Relaxed structures from a DFT study of interstitial H in amorphous In-Ga-Zn oxide (In:Ga:Zn = 10:1:1)

They can include metastable forms and reference structures, such as a clean host or a free molecule. Learned potentials proposed many of the starting structures, and made any amorphous part.

A periodic cell (Ga6In60O105Zn6), relaxed in r2SCAN:
177
Lattice="13.3499 0 0 0 13.3499 0 0 0 13.3499" pbc="T T T"
O 3.591 3.407 0.127
O 10.948 8.069 0.181
In 10.462 12.686 0.238
O 7.167 7.761 0.312
O 11.509 10.822 0.279
Zn 0.6 0.505 0.616
In 7.699 1.414 0.585
O 9.361 5.579 0.624
O 0.246 3.769 0.681
O 6.052 10.047 0.73
In 4.097 1.399 0.922
In 11.891 2.51 0.95
O 0.778 9.162 0.992
O 1.373 12.125 1.129
O 3.915 12.598 1.114
O 5.699 5.39 1.343
Zn 13.239 10.906 1.318
In 12.761 7.426 1.418
O 3.96 7.699 1.489
O 8.72 10.399 1.546
In 2.033 3.881 1.586
In 10.41 9.374 1.746
In 5.683 11.729 1.82
O 7.24 13.136 1.87
In 7.27 8.889 2.188
O 10.175 13.115 2.214
O 13.166 1.298 2.278
O 5.441 2.34 2.266
In 6.986 4.132 2.267
Ga 9.703 6.043 2.321
In 2.304 8.531 2.317
O 2.731 2.038 2.496
O 8.031 2.32 2.61
O 11.003 3.349 2.576
O 1.02 6.915 2.641
O 11.512 6.135 2.705
O 9.165 7.782 2.767
In 2.749 12.235 2.938
O 3.224 4.913 2.97
In 4.808 6.407 2.958
O 11.984 8.849 2.989
O 12.691 11.721 3.049
In 8.648 11.913 3.081
O 6.8 10.7 3.422
In 11.812 0.199 3.484
In 6.509 0.99 3.539
O 8.627 5.054 3.465
O 2.916 10.192 3.468
O 0.841 3.869 3.579
O 6.421 7.552 3.563
O 4.892 12.758 3.578
In 4.17 3.15 3.779
In 12.257 4.474 3.837
In 9.565 2.795 3.942
In 1.255 1.808 3.994
O 5.729 4.613 4.07
O 3.272 7.534 4.165
In 1.768 5.857 4.252
Zn 11.718 7.324 4.349
In 11.97 10.422 4.446
O 9.947 10.872 4.443
O 2.002 13.213 4.592
In 8.077 6.906 4.688
O 7.731 13.043 4.744
O 10.38 1.016 4.752
Ga 3.538 9.158 4.939
O 5.518 1.993 5.111
O 13.057 6.053 5.076
O 13.031 1.13 5.212
In 6 11.725 5.154
O 2.848 2.5 5.389
O 11.069 3.737 5.419
O 10.07 6.564 5.649
O 8.366 2.981 5.652
O 8.053 8.72 5.688
O 11.952 8.685 5.82
O 4.879 10.035 5.827
In 6.47 3.725 5.85
O 13.219 11.123 5.936
Zn 4.105 1.035 6.114
O 2.204 5.454 6.209
In 9.078 0.503 6.283
In 9.156 10.426 6.324
In 0.744 12.927 6.31
O 7.449 5.598 6.375
O 2.431 9.419 6.433
O 4.66 12.64 6.512
In 9.482 4.588 6.555
In 11.917 2.162 6.733
O 4.883 7.57 6.847
In 6.441 8.957 6.925
In 0.369 9.333 6.855
Ga 10.762 7.704 6.958
O 7.165 10.983 6.957
In 2.942 3.726 7.109
In 0.24 5.67 7.072
O 10.078 12.111 7.218
O 5.035 4.183 7.371
In 3.618 11.053 7.419
O 13.265 3.626 7.505
O 10.043 1.996 7.573
O 7.56 0.523 7.655
O 12.782 0.43 7.83
In 5.919 6.038 7.83
O 9.913 9.077 7.799
O 1.027 7.507 7.854
O 3.848 1.835 7.975
O 11.857 6.671 8.02
In 3.085 7.872 8.041
O 1.984 12.331 7.978
O 9.486 5.08 8.54
In 6.737 12.274 8.632
O 13.121 9.873 8.724
O 7.241 3.154 8.824
O 2.197 4.642 8.813
O 7.142 8.208 8.812
In 11.336 12.103 8.873
O 3.059 9.746 9.12
O 4.742 11.885 9.129
In 8.632 1.588 9.151
In 5.256 2.85 9.228
In 3.252 0.166 9.263
O 4.308 6.72 9.259
Ga 0.084 0.74 9.576
In 0.506 3.674 9.555
In 8.929 9.325 9.618
In 13.236 7.868 9.718
Ga 8.218 4.507 9.778
O 6.696 5.534 9.761
O 1.719 1.547 9.869
In 10.801 5.979 9.851
In 1.082 10.91 9.968
O 7.725 10.997 9.993
O 10.188 0.323 10.065
O 12.488 2.207 10.142
O 12.992 12.439 10.182
O 7.245 0.35 10.328
O 12.698 5.345 10.311
O 10.478 10.806 10.3
In 5.984 7.344 10.439
O 11.231 7.926 10.451
O 4.482 1.201 10.624
In 3.053 5.607 10.566
O 1.744 7.276 10.616
O 9.188 3.075 10.675
In 4.248 10.525 10.842
Zn 8.975 12.324 10.768
O 4.398 3.881 10.871
O 2.592 11.962 11.011
O 9.132 5.718 11.225
O 0.108 9.516 11.349
In 10.925 1.804 11.412
O 1.588 4.138 11.412
O 5.838 9.146 11.367
Ga 5.838 0.206 11.492
In 2.848 2.451 11.602
O 8.91 9.091 11.738
In 11.319 9.567 11.842
O 5.575 11.81 11.945
O 4.734 6.426 12.007
In 13.161 4.894 12.332
In 7.313 10.515 12.339
In 1.529 8.39 12.42
O 11.367 3.672 12.542
O 3.315 9.428 12.471
In 9.222 3.979 12.653
O 8.652 12.239 12.66
In 5.319 4.537 12.847
In 8.974 7.263 12.775
Zn 2.649 12.276 12.937
O 2.289 0.983 13.001
O 5.837 1.156 13.048
O 12.089 0.71 13.062
O 0.322 6.731 13.059
O 9.614 1.762 13.224
In 5.043 8.271 13.218
O 7.254 3.573 13.348
